Relaxed point defects in GeZn4S6 (I-42d)

Each is one defect in a periodic cell, named by the atoms that it adds and removes. Nearby atoms may have rearranged, and its site needn't be the most stable one. Unless it was free, the lattice is the bulk crystal's, which may come from another functional.

One interstitial S atom (Ge8S49Zn32, charge -1, atomic moments summing to 0.7 μB), loosely relaxed in r2SCAN:
89
Lattice="0 10.8185 0 10.8185 5.4093 0 2.7046 -2.7046 -15.3758" pbc="T T T"
Ge 8.09 2.704 -15.369
S 3.187 4.187 -15.198
S 4.034 -1.353 -14.177
S 6.792 1.311 -14.186
S 9.423 4.07 -14.209
S 6.799 6.792 -14.217
S 9.477 9.476 -14.199
S 12.043 6.59 -14.067
S 12.236 12.21 -14.127
S 4.573 4.417 -13.697
Zn 10.821 2.745 -12.89
Zn 5.42 8.119 -12.879
Zn 10.828 8.105 -12.884
Zn 2.691 -0.022 -12.806
Zn 8.1 5.418 -12.824
Zn 8.151 10.805 -12.824
Zn 5.552 2.606 -12.749
Zn 2.784 5.508 -12.664
S 4.095 1.336 -11.49
S 12.117 4.049 -11.462
S 9.47 6.786 -11.491
S 6.735 9.486 -11.51
S 12.154 9.478 -11.531
S 9.515 12.188 -11.511
S 6.811 4.06 -11.4
S 4.133 6.901 -11.369
Zn 2.706 2.721 -10.211
Zn 10.793 5.432 -10.156
Zn 8.101 8.132 -10.185
Zn 10.823 10.813 -10.171
Zn 8.178 2.697 -10.123
Zn 5.425 5.434 -10.119
Zn 2.675 8.171 -10.114
Zn 5.402 10.806 -10.127
S 12.154 6.804 -8.852
S 6.776 1.356 -8.824
S 4.037 4.067 -8.843
S 9.494 4.067 -8.786
S 6.765 6.804 -8.811
S 4.043 9.484 -8.785
S 9.464 9.466 -8.839
S 12.151 12.178 -8.825
Ge 2.672 0.037 -7.697
Ge 2.686 5.417 -7.684
Ge 8.109 5.433 -7.692
Ge 8.113 10.809 -7.678
S 4.03 1.369 -6.557
S 6.736 4.102 -6.558
S 1.347 9.475 -6.554
S 1.34 4.087 -6.514
S 4.034 6.751 -6.514
S 9.457 6.774 -6.544
S 6.751 9.469 -6.532
S 9.451 12.144 -6.497
Zn 2.713 2.737 -5.208
Zn 8.073 2.728 -5.237
Zn 5.404 5.418 -5.161
Zn 10.798 5.397 -5.226
Zn 2.659 8.096 -5.191
Zn 8.086 8.088 -5.206
Zn 5.327 10.792 -5.234
Zn 10.805 10.812 -5.125
S 6.62 12.236 -3.986
S 1.358 1.348 -3.949
S 4.05 4.051 -3.853
S 9.429 4.068 -3.917
S 4.027 9.419 -3.858
S 9.448 9.386 -3.875
S 1.317 6.794 -3.807
S 6.728 6.801 -3.827
Zn 7.976 10.819 -2.733
Zn 10.857 8.03 -2.552
Zn 2.716 10.877 -2.559
Zn 5.397 2.72 -2.493
Zn 2.614 5.341 -2.473
Zn 8.101 5.405 -2.53
Zn 5.351 8.099 -2.453
Zn 10.714 13.519 -2.488
S 9.053 12.327 -1.457
S 1.324 9.569 -1.25
S 1.45 3.823 -1.208
S 6.754 4.074 -1.153
S 9.442 6.761 -1.182
S 6.746 9.49 -1.221
S 4.057 12.182 -1.16
S 3.994 6.721 -1.148
Ge 10.339 10.4 -0.484
Ge 10.809 5.435 -0.006
Ge 5.437 10.842 -0.015

One interstitial Zn atom (Ge8S48Zn33, charge +2), loosely relaxed in r2SCAN:
89
Lattice="0 10.8185 0 10.8185 5.4093 0 2.7046 -2.7046 -15.3758" pbc="T T T"
Ge 2.734 2.678 -15.298
Ge 8.084 2.727 -15.296
Zn 10.813 10.819 -15.344
S 4.009 -1.359 -14.189
S 6.768 1.337 -14.178
S 4.043 4.077 -14.186
S 9.47 4.054 -14.19
S 6.799 6.775 -14.186
S 12.161 6.762 -14.193
S 9.422 9.44 -14.083
S 12.211 12.192 -14.083
Zn 5.397 8.112 -12.874
Zn 2.689 0.004 -12.805
Zn 5.4 2.707 -12.831
Zn 10.751 2.752 -12.762
Zn 8.121 5.41 -12.807
Zn 10.878 8.055 -12.761
Zn 2.765 5.342 -12.71
Zn 8.049 10.879 -12.71
S 4.083 1.344 -11.501
S 6.731 4.061 -11.507
S 12.138 4.064 -11.485
S 4.105 6.768 -11.487
S 9.491 6.751 -11.478
S 6.701 9.455 -11.497
S 12.139 9.459 -11.454
S 9.493 12.167 -11.45
Zn 2.699 8.108 -10.154
Zn 8.095 8.115 -10.159
Zn 2.713 2.678 -10.133
Zn 8.09 2.721 -10.136
Zn 5.412 5.4 -10.113
Zn 10.809 5.399 -10.099
Zn 5.391 10.814 -10.113
Zn 10.812 10.81 -10.072
S 6.745 1.367 -8.811
S 4.058 4.037 -8.811
S 9.454 4.041 -8.8
S 6.763 6.768 -8.811
S 12.168 6.763 -8.804
S 4.047 9.448 -8.813
S 9.447 9.442 -8.809
S 12.177 12.183 -8.803
Ge 2.702 -0.008 -7.666
Ge 2.709 5.403 -7.669
Ge 8.113 5.415 -7.661
Ge 8.095 10.815 -7.678
S 4.053 1.334 -6.501
S 1.352 4.067 -6.508
S 6.752 4.076 -6.506
S 4.063 6.749 -6.512
S 9.479 6.755 -6.515
S 1.358 9.471 -6.498
S 6.756 9.47 -6.511
S 9.468 12.143 -6.52
Zn 2.707 2.708 -5.2
Zn 8.124 2.706 -5.243
Zn 5.409 5.416 -5.162
Zn 10.838 5.423 -5.178
Zn 2.725 8.115 -5.199
Zn 8.125 8.114 -5.221
Zn 5.395 10.796 -5.176
Zn 10.829 10.823 -5.167
S 9.482 4.015 -3.859
S 6.756 12.211 -3.867
S 1.354 1.39 -3.82
S 4.052 4.033 -3.826
S 1.373 6.788 -3.829
S 6.768 6.804 -3.837
S 4.062 9.428 -3.808
S 9.472 9.429 -3.842
Zn 8.189 5.462 -2.613
Zn 8.05 10.772 -2.616
Zn 5.352 2.642 -2.544
Zn 2.708 5.41 -2.502
Zn 5.421 8.107 -2.474
Zn 10.819 8.12 -2.481
Zn 2.709 10.825 -2.532
Zn 10.893 13.583 -2.542
S 6.742 4.1 -1.236
S 9.488 12.135 -1.232
S 1.342 4.078 -1.136
S 4.073 6.739 -1.136
S 9.444 6.754 -1.142
S 1.374 9.467 -1.128
S 6.796 9.478 -1.143
S 4.046 12.175 -1.127
Ge 0.021 0.023 -0.034
Ge 5.39 10.79 -0.036

One interstitial Zn atom (Ge8S48Zn33, charge +1, atomic moments summing to 0.6 μB), loosely relaxed in r2SCAN:
89
Lattice="0 10.8185 0 10.8185 5.4093 0 2.7046 -2.7046 -15.3758" pbc="T T T"
Ge 2.74 2.672 -15.295
Ge 8.077 2.732 -15.294
Zn 10.817 10.826 -15.344
S 4.062 -1.316 -14.178
S 6.743 1.321 -14.165
S 4.076 4.095 -14.172
S 9.481 4.08 -14.174
S 6.737 6.718 -14.178
S 12.145 6.732 -14.175
S 9.449 9.458 -14.079
S 12.19 12.183 -14.07
Zn 5.399 8.11 -12.874
Zn 2.699 0.003 -12.808
Zn 5.402 2.708 -12.827
Zn 10.748 2.755 -12.765
Zn 8.107 5.411 -12.809
Zn 10.88 8.058 -12.77
Zn 2.762 5.344 -12.729
Zn 8.06 10.875 -12.731
S 4.082 1.348 -11.484
S 6.736 4.055 -11.484
S 12.149 4.057 -11.475
S 4.092 6.775 -11.478
S 9.481 6.758 -11.474
S 6.713 9.452 -11.49
S 12.156 9.45 -11.448
S 9.479 12.178 -11.442
Zn 8.097 8.117 -10.153
Zn 2.714 2.675 -10.125
Zn 8.09 2.72 -10.123
Zn 5.406 5.403 -10.119
Zn 10.807 5.401 -10.116
Zn 2.696 8.105 -10.145
Zn 5.397 10.81 -10.118
Zn 10.814 10.81 -10.103
S 6.75 1.354 -8.801
S 4.056 4.043 -8.805
S 9.457 4.05 -8.795
S 6.761 6.767 -8.81
S 12.166 6.755 -8.799
S 4.048 9.448 -8.808
S 9.451 9.452 -8.811
S 12.174 12.17 -8.802
Ge 2.703 -0.01 -7.663
Ge 2.709 5.404 -7.659
Ge 8.11 5.417 -7.659
Ge 8.102 10.81 -7.665
S 4.054 1.336 -6.508
S 1.352 4.065 -6.505
S 6.755 4.071 -6.511
S 4.064 6.751 -6.509
S 9.473 6.762 -6.517
S 1.353 9.469 -6.506
S 6.757 9.461 -6.512
S 9.47 12.151 -6.523
Zn 2.712 2.709 -5.196
Zn 8.122 2.704 -5.234
Zn 5.412 5.413 -5.163
Zn 10.836 5.426 -5.184
Zn 2.72 8.116 -5.198
Zn 8.127 8.118 -5.203
Zn 5.394 10.793 -5.181
Zn 10.825 10.825 -5.167
S 9.482 4.025 -3.875
S 6.75 12.201 -3.88
S 1.346 1.394 -3.839
S 4.058 4.036 -3.834
S 1.367 6.788 -3.838
S 6.769 6.794 -3.843
S 4.067 9.425 -3.826
S 9.472 9.443 -3.842
Zn 8.194 5.457 -2.594
Zn 8.043 10.781 -2.592
Zn 5.361 2.639 -2.54
Zn 2.708 5.41 -2.5
Zn 5.424 8.104 -2.475
Zn 10.819 8.124 -2.479
Zn 2.707 10.825 -2.546
Zn 10.88 13.587 -2.542
S 1.362 4.062 -1.153
S 6.756 4.085 -1.249
S 4.059 6.753 -1.153
S 9.448 6.768 -1.154
S 1.382 9.472 -1.158
S 6.791 9.462 -1.155
S 4.033 12.171 -1.157
S 9.471 12.157 -1.25
Ge 0.043 0.043 -0.017
Ge 5.364 10.767 -0.015

One interstitial Ge atom (Ge9S48Zn32, charge +4), relaxed in r2SCAN:
89
Lattice="0 10.8185 0 10.8185 5.4093 0 2.7046 -2.7046 -15.3758" pbc="T T T"
Ge 10.815 10.818 -15.372
Ge 2.758 2.657 -15.233
Ge 8.056 2.754 -15.23
S 3.978 -1.393 -14.201
S 6.737 1.322 -14.211
S 4.074 4.091 -14.212
S 9.488 4.079 -14.216
S 12.144 6.741 -14.217
S 6.839 6.808 -14.208
S 9.482 9.498 -14.108
S 12.145 12.145 -14.11
Zn 5.405 8.109 -12.886
Zn 2.682 -0.006 -12.801
Zn 5.403 2.706 -12.817
Zn 8.124 5.415 -12.805
Zn 10.671 2.799 -12.712
Zn 2.805 5.273 -12.677
Zn 10.958 8.024 -12.716
Zn 8.003 10.962 -12.672
S 4.078 1.335 -11.531
S 6.733 4.072 -11.53
S 12.138 4.05 -11.511
S 4.088 6.773 -11.535
S 9.493 6.764 -11.519
S 6.718 9.455 -11.541
S 12.152 9.464 -11.441
S 9.48 12.173 -11.435
Zn 2.7 8.1 -10.16
Zn 8.099 8.119 -10.178
Zn 2.738 2.669 -10.125
Zn 8.067 2.735 -10.119
Zn 5.406 5.417 -10.131
Zn 10.809 5.404 -10.119
Zn 5.394 10.804 -10.133
Zn 10.813 10.811 -10.056
S 6.739 1.347 -8.829
S 4.069 4.051 -8.831
S 9.45 4.061 -8.824
S 6.76 6.78 -8.846
S 12.177 6.753 -8.831
S 4.049 9.445 -8.841
S 9.435 9.444 -8.829
S 12.191 12.177 -8.815
Ge 2.704 -0.018 -7.684
Ge 2.72 5.402 -7.671
Ge 8.11 5.435 -7.685
Ge 8.091 10.809 -7.682
S 6.747 4.078 -6.552
S 9.479 6.785 -6.55
S 9.478 12.154 -6.562
S 4.057 1.342 -6.542
S 1.352 4.052 -6.539
S 4.076 6.756 -6.526
S 6.738 9.45 -6.542
S 1.348 9.461 -6.53
Zn 8.124 2.716 -5.316
Zn 10.854 5.458 -5.251
Zn 8.123 8.126 -5.254
Zn 2.712 2.705 -5.244
Zn 5.42 5.41 -5.206
Zn 2.717 8.111 -5.242
Zn 5.374 10.785 -5.241
Zn 10.83 10.82 -5.233
S 9.487 4.032 -3.931
S 1.357 6.777 -3.855
S 6.768 6.797 -3.858
S 9.477 9.449 -3.863
S 6.754 12.206 -3.935
S 1.349 1.405 -3.843
S 4.063 4.037 -3.849
S 4.066 9.417 -3.837
Zn 8.257 5.507 -2.712
Zn 7.983 10.734 -2.713
Zn 5.308 2.566 -2.644
Zn 2.708 5.408 -2.559
Zn 2.702 10.817 -2.606
Zn 10.932 13.658 -2.648
Zn 5.428 8.101 -2.517
Zn 10.806 8.129 -2.523
S 6.786 4.039 -1.26
S 9.444 12.195 -1.26
S 1.299 4.123 -1.169
S 4.111 6.698 -1.17
S 9.42 6.771 -1.166
S 1.385 9.459 -1.152
S 6.811 9.468 -1.168
S 4.019 12.183 -1.157
Ge 0.046 0.061 -0.14
Ge 5.363 10.769 -0.144

One interstitial Ge atom (Ge9S48Zn32, charge +2), loosely relaxed in r2SCAN:
89
Lattice="0 10.8185 0 10.8185 5.4093 0 2.7046 -2.7046 -15.3758" pbc="T T T"
Ge 2.724 2.684 -15.301
Ge 8.096 2.722 -15.299
Ge 10.821 10.815 -14.949
S 4.183 -1.209 -14.191
S 6.762 1.334 -14.203
S 4.048 4.08 -14.206
S 9.463 4.063 -14.187
S 6.625 6.62 -14.186
S 12.17 6.753 -14.193
S 9.154 9.167 -14.032
S 12.478 12.467 -14.036
Zn 5.399 8.114 -12.851
Zn 2.73 0.008 -12.802
Zn 5.399 2.705 -12.842
Zn 10.797 2.801 -12.769
Zn 8.079 5.399 -12.801
Zn 10.828 7.999 -12.773
Zn 2.806 5.384 -12.728
Zn 8.001 10.836 -12.731
S 4.083 1.371 -11.49
S 6.724 4.034 -11.495
S 12.159 4.104 -11.463
S 9.468 6.707 -11.456
S 6.694 9.439 -11.452
S 12.113 9.48 -11.546
S 9.51 12.146 -11.539
S 4.116 6.781 -11.448
Zn 2.682 2.715 -10.177
Zn 8.117 2.69 -10.18
Zn 5.424 5.392 -10.105
Zn 10.809 5.399 -10.066
Zn 2.697 8.123 -10.139
Zn 8.102 8.098 -10.136
Zn 5.381 10.822 -10.108
Zn 10.813 10.813 -10.119
S 6.776 1.356 -8.83
S 4.033 4.042 -8.828
S 9.455 4.013 -8.804
S 6.762 6.754 -8.796
S 12.167 6.794 -8.806
S 9.471 9.446 -8.823
S 4.039 9.467 -8.798
S 12.16 12.182 -8.82
Ge 2.696 0.018 -7.662
Ge 2.692 5.407 -7.678
Ge 8.11 5.39 -7.667
Ge 8.123 10.815 -7.683
S 4.069 1.347 -6.51
S 1.35 4.082 -6.489
S 6.748 4.054 -6.512
S 4.056 6.732 -6.51
S 9.471 6.745 -6.529
S 1.347 9.483 -6.511
S 6.767 9.474 -6.528
S 9.48 12.151 -6.515
Zn 2.717 2.713 -5.209
Zn 8.124 2.701 -5.238
Zn 5.413 5.395 -5.163
Zn 10.83 5.429 -5.186
Zn 2.712 8.112 -5.225
Zn 8.125 8.113 -5.229
Zn 5.403 10.795 -5.191
Zn 10.823 10.836 -5.145
S 1.339 1.411 -3.85
S 9.475 4.025 -3.859
S 4.079 9.402 -3.853
S 6.759 12.201 -3.864
S 4.06 4.019 -3.812
S 1.363 6.813 -3.814
S 6.798 6.768 -3.842
S 9.441 9.455 -3.834
Zn 8.234 5.467 -2.567
Zn 2.712 10.817 -2.624
Zn 7.995 10.757 -2.569
Zn 5.361 2.61 -2.529
Zn 2.71 5.417 -2.522
Zn 5.434 8.073 -2.519
Zn 10.817 8.156 -2.512
Zn 10.883 13.626 -2.525
S 1.332 4.109 -1.159
S 6.783 4.06 -1.196
S 4.093 6.719 -1.161
S 1.41 9.524 -1.165
S 4.011 12.118 -1.17
S 9.453 12.169 -1.203
S 9.489 6.815 -1.141
S 6.741 9.42 -1.134
Ge 0.185 0.193 -0.055
Ge 5.219 10.626 -0.049

One interstitial Ge atom (Ge9S48Zn32, charge +3, atomic moments summing to 0.7 μB), loosely relaxed in r2SCAN:
89
Lattice="0 10.8185 0 10.8185 5.4093 0 2.7046 -2.7046 -15.3758" pbc="T T T"
Ge 2.769 2.642 -15.296
Ge 8.042 2.768 -15.3
Ge 10.818 10.819 -15.345
S 4.044 -1.332 -14.205
S 6.755 1.341 -14.208
S 4.051 4.075 -14.21
S 9.464 4.069 -14.221
S 6.765 6.742 -14.207
S 12.162 6.747 -14.225
S 9.354 9.379 -14.069
S 12.276 12.263 -14.073
Zn 5.401 8.108 -12.884
Zn 2.7 0.006 -12.815
Zn 5.4 2.708 -12.831
Zn 10.72 2.796 -12.758
Zn 8.109 5.408 -12.814
Zn 10.9 8.011 -12.762
Zn 2.794 5.307 -12.695
Zn 8.005 10.915 -12.697
S 4.083 1.346 -11.515
S 6.728 4.063 -11.519
S 12.142 4.076 -11.507
S 9.483 6.742 -11.499
S 4.106 6.768 -11.506
S 6.693 9.457 -11.511
S 12.131 9.453 -11.487
S 9.493 12.172 -11.485
Zn 8.091 2.726 -10.15
Zn 2.695 8.109 -10.177
Zn 8.098 8.121 -10.179
Zn 2.715 2.679 -10.144
Zn 5.415 5.408 -10.118
Zn 10.809 5.403 -10.11
Zn 5.388 10.817 -10.115
Zn 10.814 10.815 -10.101
S 6.756 1.364 -8.832
S 4.056 4.043 -8.833
S 9.458 4.042 -8.821
S 6.767 6.779 -8.834
S 12.168 6.767 -8.823
S 4.041 9.444 -8.835
S 9.45 9.45 -8.84
S 12.179 12.181 -8.832
Ge 2.702 -0.007 -7.689
Ge 2.71 5.407 -7.688
Ge 8.11 5.416 -7.691
Ge 8.104 10.816 -7.696
S 4.061 1.34 -6.541
S 1.347 4.067 -6.541
S 6.758 4.068 -6.536
S 4.077 6.743 -6.538
S 9.478 6.758 -6.548
S 1.348 9.471 -6.534
S 6.75 9.469 -6.546
S 9.475 12.152 -6.546
Zn 2.704 2.704 -5.25
Zn 8.129 2.707 -5.272
Zn 2.725 8.112 -5.255
Zn 8.127 8.123 -5.263
Zn 5.423 5.407 -5.197
Zn 10.839 5.431 -5.221
Zn 5.388 10.794 -5.221
Zn 10.832 10.824 -5.206
S 1.353 1.394 -3.855
S 4.051 4.029 -3.867
S 9.476 4.03 -3.887
S 1.373 6.794 -3.868
S 6.764 6.818 -3.875
S 4.061 9.423 -3.851
S 9.475 9.432 -3.872
S 6.755 12.208 -3.897
Zn 8.217 5.513 -2.676
Zn 8.01 10.737 -2.675
Zn 5.322 2.609 -2.604
Zn 2.708 5.409 -2.562
Zn 2.704 10.817 -2.586
Zn 10.923 13.629 -2.611
Zn 5.422 8.114 -2.517
Zn 10.822 8.126 -2.524
S 6.71 4.139 -1.293
S 9.529 12.101 -1.297
S 1.356 4.076 -1.175
S 4.057 6.75 -1.182
S 9.445 6.773 -1.166
S 1.382 9.473 -1.153
S 6.79 9.471 -1.159
S 4.033 12.165 -1.158
Ge 0.074 0.085 -0.091
Ge 5.334 10.738 -0.081

One interstitial Ge atom (Ge9S48Zn32, charge +1, atomic moments summing to 0.6 μB), loosely relaxed in r2SCAN:
89
Lattice="0 10.8185 0 10.8185 5.4093 0 2.7046 -2.7046 -15.3758" pbc="T T T"
Ge 2.81 2.595 -15.345
Ge 8.007 2.805 -15.346
Ge 10.818 10.815 -15.072
S 4.197 -1.204 -14.167
S 6.747 1.355 -14.182
S 4.066 4.051 -14.19
S 9.43 4.1 -14.186
S 6.608 6.617 -14.163
S 12.202 6.715 -14.182
S 9.171 9.188 -14.061
S 12.459 12.444 -14.064
Zn 2.732 -0.002 -12.777
Zn 5.405 2.706 -12.828
Zn 10.777 2.799 -12.827
Zn 2.79 5.361 -12.762
Zn 8.08 5.409 -12.787
Zn 10.849 8.011 -12.826
Zn 5.398 8.115 -12.833
Zn 8.028 10.862 -12.759
S 4.087 1.37 -11.465
S 6.731 4.038 -11.469
S 12.146 4.074 -11.467
S 9.481 6.738 -11.465
S 4.1 6.765 -11.454
S 6.712 9.455 -11.46
S 12.118 9.466 -11.536
S 9.515 12.167 -11.527
Zn 2.681 2.715 -10.17
Zn 8.123 2.689 -10.168
Zn 5.416 5.396 -10.106
Zn 10.809 5.403 -10.097
Zn 2.691 8.11 -10.146
Zn 8.106 8.107 -10.146
Zn 5.388 10.814 -10.109
Zn 10.814 10.811 -10.137
S 6.776 1.353 -8.821
S 4.033 4.041 -8.819
S 9.462 4.025 -8.804
S 6.764 6.76 -8.799
S 12.165 6.784 -8.806
S 9.475 9.448 -8.823
S 4.037 9.458 -8.801
S 12.156 12.175 -8.816
Ge 2.695 0.01 -7.665
Ge 2.69 5.405 -7.674
Ge 8.113 5.396 -7.669
Ge 8.125 10.812 -7.682
S 4.065 1.346 -6.519
S 1.351 4.08 -6.486
S 6.758 4.061 -6.506
S 4.051 6.732 -6.507
S 9.466 6.745 -6.515
S 1.347 9.474 -6.517
S 6.777 9.471 -6.52
S 9.474 12.15 -6.509
Zn 2.722 2.712 -5.202
Zn 8.125 2.703 -5.212
Zn 5.415 5.401 -5.156
Zn 10.831 5.416 -5.184
Zn 2.704 8.106 -5.212
Zn 8.128 8.116 -5.198
Zn 5.416 10.81 -5.194
Zn 10.822 10.835 -5.138
S 1.343 1.397 -3.868
S 9.477 4.031 -3.85
S 4.078 9.422 -3.879
S 6.754 12.205 -3.85
S 4.077 4.015 -3.822
S 1.342 6.817 -3.816
S 6.777 6.782 -3.832
S 9.455 9.455 -3.821
Zn 2.71 10.815 -2.618
Zn 5.381 2.636 -2.484
Zn 2.708 5.415 -2.538
Zn 8.201 5.454 -2.548
Zn 5.385 8.076 -2.509
Zn 10.847 8.153 -2.508
Zn 8.025 10.786 -2.541
Zn 10.847 13.602 -2.482
S 1.466 3.989 -1.18
S 6.731 4.124 -1.175
S 3.948 6.835 -1.177
S 9.502 6.805 -1.157
S 6.728 9.425 -1.156
S 1.402 9.529 -1.168
S 4.015 12.107 -1.17
S 9.51 12.102 -1.175
Ge 0.187 0.195 -0.032
Ge 5.22 10.619 -0.028

S in place of one Zn atom (Ge8S49Zn31, charge +2), relaxed in r2SCAN:
88
Lattice="0 10.8185 0 10.8185 5.4093 0 2.7046 -2.7046 -15.3758" pbc="T T T"
S 9.418 4.085 -14.267
S 4.018 -1.351 -14.189
S 6.741 1.352 -14.237
S 4.052 4.06 -14.226
S 6.738 6.762 -14.209
S 12.17 6.765 -14.249
S 9.426 9.477 -14.207
S 12.166 12.188 -14.221
Zn 10.759 2.73 -12.97
Zn 2.564 5.285 -12.985
Zn 2.675 0.029 -12.882
Zn 5.395 2.684 -12.904
Zn 8.109 5.415 -12.883
Zn 10.778 8.076 -12.945
Zn 5.464 8.203 -12.947
Zn 8.072 10.836 -12.884
S 11.969 4.184 -11.652
S 6.731 4.053 -11.558
S 9.468 12.206 -11.568
S 4.083 1.33 -11.527
S 4.072 6.616 -11.492
S 9.472 6.768 -11.532
S 12.121 9.417 -11.534
S 6.712 9.481 -11.5
S 2.828 7.835 -10.298
Zn 10.67 10.729 -10.331
Zn 2.7 2.655 -10.207
Zn 8.119 2.728 -10.2
Zn 8.114 8.126 -10.201
Zn 5.407 0.03 -10.131
Zn 10.759 5.432 -10.126
Zn 5.558 5.302 -10.048
S 12.399 12.162 -9.057
S 6.783 1.388 -8.84
S 4.081 4.002 -8.845
S 9.446 4.057 -8.828
S 12.196 6.738 -8.838
S 6.788 6.784 -8.815
S 9.473 9.479 -8.838
S 4.225 9.487 -8.633
Ge 8.131 10.859 -7.679
Ge 2.702 0.003 -7.629
Ge 2.865 5.34 -7.586
Ge 8.131 5.417 -7.641
S 1.346 4.119 -6.568
S 9.521 12.191 -6.555
S 4.056 1.359 -6.501
S 6.765 4.072 -6.512
S 4.116 6.767 -6.496
S 9.492 6.768 -6.522
S 1.343 9.45 -6.531
S 6.787 9.52 -6.51
Zn 2.697 2.728 -5.185
Zn 8.139 2.709 -5.2
Zn 10.818 5.408 -5.156
Zn 2.701 8.125 -5.181
Zn 8.134 8.118 -5.193
Zn 5.463 5.397 -5.104
Zn 5.418 10.839 -5.129
Zn 10.811 10.852 -5.13
S 1.345 1.399 -3.86
S 4.062 9.441 -3.852
S 4.052 4.038 -3.845
S 9.468 4.038 -3.841
S 1.356 6.805 -3.841
S 6.778 6.817 -3.827
S 9.468 9.454 -3.842
S 6.777 12.218 -3.845
Zn 5.41 2.709 -2.488
Zn 2.694 5.417 -2.519
Zn 8.112 5.411 -2.506
Zn 5.404 8.125 -2.478
Zn 10.814 8.121 -2.487
Zn 2.704 10.828 -2.545
Zn 8.1 10.827 -2.509
Zn 10.815 13.536 -2.487
S 1.357 4.065 -1.166
S 6.75 4.073 -1.162
S 4.026 6.768 -1.175
S 9.465 6.757 -1.158
S 1.364 9.483 -1.171
S 4.035 12.173 -1.174
S 9.459 12.175 -1.164
S 6.746 9.491 -1.149
Ge 0.006 0 -0.026
Ge 5.376 5.416 -0.031
Ge 5.384 10.836 -0.012
Ge 10.814 10.822 -0.034

S in place of one Zn atom (Ge8S49Zn31, charge +1, atomic moments summing to 0.7 μB), relaxed in r2SCAN:
88
Lattice="0 10.8185 0 10.8185 5.4093 0 2.7046 -2.7046 -15.3758" pbc="T T T"
S 4.054 4.044 -14.273
S 9.431 4.081 -14.258
S 12.165 6.762 -14.271
S 4.015 -1.357 -14.175
S 6.752 1.348 -14.246
S 6.736 6.762 -14.204
S 9.423 9.479 -14.224
S 12.159 12.195 -14.212
Zn 2.579 5.265 -13.01
Zn 10.767 8.067 -12.955
Zn 2.663 0.041 -12.866
Zn 5.401 2.692 -12.924
Zn 10.805 2.774 -12.916
Zn 8.116 5.411 -12.876
Zn 5.431 8.172 -12.913
Zn 8.08 10.829 -12.875
S 6.763 4.019 -11.56
S 11.981 4.249 -11.623
S 4.12 6.457 -11.567
S 12.116 9.397 -11.57
S 9.495 12.19 -11.565
S 4.089 1.359 -11.546
S 9.438 6.797 -11.533
S 6.686 9.492 -11.5
S 2.863 7.617 -10.326
Zn 10.705 10.712 -10.312
Zn 2.698 2.665 -10.217
Zn 8.157 2.717 -10.192
Zn 8.074 8.128 -10.201
Zn 5.387 0.06 -10.12
Zn 5.564 5.266 -10.055
Zn 10.773 5.49 -10.133
S 12.392 12.028 -9.064
S 6.805 1.399 -8.834
S 4.089 3.974 -8.826
S 9.458 4.089 -8.831
S 6.761 6.777 -8.812
S 12.17 6.814 -8.813
S 9.455 9.467 -8.842
S 4.169 9.585 -8.66
Ge 8.133 10.855 -7.677
Ge 2.712 0.07 -7.642
Ge 2.85 5.322 -7.585
Ge 8.124 5.426 -7.648
S 9.527 12.192 -6.552
S 4.053 1.407 -6.457
S 1.351 4.103 -6.518
S 6.768 4.082 -6.501
S 4.101 6.771 -6.503
S 9.479 6.777 -6.513
S 1.354 9.488 -6.542
S 6.79 9.522 -6.502
Zn 8.14 2.71 -5.204
Zn 10.82 5.408 -5.173
Zn 2.695 8.145 -5.199
Zn 8.126 8.132 -5.192
Zn 2.698 2.732 -5.143
Zn 5.451 5.417 -5.115
Zn 5.412 10.85 -5.146
Zn 10.812 10.855 -5.126
S 4.063 9.445 -3.853
S 1.333 1.392 -3.847
S 9.47 4.041 -3.843
S 4.061 4.056 -3.825
S 1.36 6.815 -3.838
S 6.779 6.821 -3.824
S 9.466 9.457 -3.834
S 6.776 12.224 -3.843
Zn 5.412 2.713 -2.484
Zn 2.696 5.422 -2.513
Zn 8.115 5.413 -2.51
Zn 5.401 8.126 -2.483
Zn 10.809 8.117 -2.488
Zn 2.697 10.825 -2.546
Zn 8.092 10.828 -2.512
Zn 10.816 13.54 -2.486
S 1.355 4.057 -1.18
S 6.755 4.078 -1.164
S 4.036 6.77 -1.172
S 9.465 6.754 -1.158
S 1.358 9.487 -1.167
S 6.735 9.496 -1.154
S 4.031 12.171 -1.182
S 9.458 12.175 -1.178
Ge 0.001 0.001 -0.009
Ge 5.39 5.422 -0.021
Ge 5.373 10.837 -0.007
Ge 10.807 10.809 -0.049
